Relaxed surfaces of CuPdPt (P3m1)

Miller indices refer to the conventional cell with roughly a = 2.7 Å, c = 6.5 Å. A slab's termination, or an adsorbate's site, needn't be the most stable one. Unless it was free, the lattice is the bulk crystal's, which may come from another functional.

A (0001) slab (2 Cu, 2 Pd and 2 Pt atoms), relaxed in r2SCAN with the first 2 atoms held:
6
Lattice="2.7221 0 0 -1.3611 2.3574 0 0 0 25.0365" pbc="T T F"
Pd 0 1.572 11.333
Pt 1.361 0.786 13.704
Pt 1.361 0.786 7.15
Cu 0 0 9.248
Cu 0 0 15.816
Pd 0 1.572 17.887
